Relaxed structures: FrLuO2

One point defect at a time was put into FrLuO2: Lu vacancy; Fr vacancy. The perfect cell has 32 atoms. Its lattice was held, and the atoms relaxed.

FrLuO2 (P63/mmc), relaxed in r2SCAN (VASP):
{"group": "P6_3/mmc", "cell": {"a": 3.517, "c": 13.839}, "sites": [["Fr", "2c", "1/3", "2/3", 0.25], ["Lu", "2a", 0, 0, 0], ["O", "4f", "1/3", "2/3", 0.5789]]}

FrLuO2 (P63/mmc), relaxed in PBEsol (VASP):
{"group": "P6_3/mmc", "cell": {"a": 3.485, "c": 13.682}, "sites": [["Fr", "2d", "1/3", "2/3", 0.75], ["Lu", "2a", 0, 0, 0], ["O", "4f", "1/3", "2/3", 0.0797]]}

A neutral Lu vacancy in FrLuO2 (P63/mmc), 32-atom cell, spin-polarized, relaxed in r2SCAN (VASP) (doubtful: the cell's symmetry or starting geometry may have kept it from a lower structure):
{"group": "P-3m1", "cell": {"a": 7.034, "c": 13.839}, "sites": [["Fr", "2d", "1/3", "2/3", 0.7345], ["Fr", "6i", 0.1658, 0.3316, 0.2426], ["Lu", "1b", 0, 0, 0.5], ["Lu", "3e", 0, 0.5, 0], ["Lu", "3f", 0, 0.5, 0.5], ["O", "2d", "1/3", "2/3", 0.0829], ["O", "2d", "1/3", "2/3", 0.4205], ["O", "6i", 0.1664, 0.3329, 0.5778], ["O", "6i", 0.1916, 0.3832, 0.9132]]}

A neutral Lu vacancy in FrLuO2 (P63/mmc), 32-atom cell, spin-polarized, relaxed in PBEsol (VASP) (doubtful: the cell's symmetry or starting geometry may have kept it from a lower structure):
{"group": "P-3m1", "cell": {"a": 6.97, "c": 13.682}, "sites": [["Fr", "2d", "1/3", "2/3", 0.74], ["Fr", "6i", 0.1655, 0.331, 0.2412], ["Lu", "1b", 0, 0, 0.5], ["Lu", "3e", 0, 0.5, 0], ["Lu", "3f", 0, 0.5, 0.5], ["O", "2d", "1/3", "2/3", 0.0836], ["O", "2d", "1/3", "2/3", 0.4199], ["O", "6i", 0.1663, 0.3326, 0.5785], ["O", "6i", 0.1911, 0.3821, 0.9131]]}

A neutral Fr vacancy in FrLuO2 (P63/mmc), 32-atom cell, spin-polarized, relaxed in r2SCAN (VASP) (doubtful: the cell's symmetry or starting geometry may have kept it from a lower structure):
{"group": "P-6m2", "cell": {"a": 7.034, "c": 13.839}, "sites": [["Fr", "1d", "1/3", "2/3", 0.5], ["Fr", "3j", 0.1661, 0.3323, 0], ["Fr", "3k", 0.334, 0.167, 0.5], ["Lu", "2g", 0, 0, 0.2529], ["Lu", "6n", 0.5008, 0.0017, 0.249], ["O", "2h", "1/3", "2/3", 0.1735], ["O", "2i", "2/3", "1/3", 0.3297], ["O", "6n", 0.1678, 0.3356, 0.3316], ["O", "6n", 0.3275, 0.1638, 0.1771]]}

A neutral Fr vacancy in FrLuO2 (P63/mmc), 32-atom cell, spin-polarized, relaxed in PBEsol (VASP) (doubtful):
{"group": "P-6m2", "cell": {"a": 6.97, "c": 13.682}, "sites": [["Fr", "1f", "2/3", "1/3", 0.5], ["Fr", "3j", 0.0012, 0.5006, 0], ["Fr", "3k", 0.1664, 0.3327, 0.5], ["Lu", "2h", "1/3", "2/3", 0.2527], ["Lu", "6n", 0.3317, 0.1658, 0.2485], ["O", "2g", 0, 0, 0.33], ["O", "2i", "2/3", "1/3", 0.1721], ["O", "6n", 0.1696, 0.3391, 0.1758], ["O", "6n", 0.5015, 0.003, 0.3321]]}
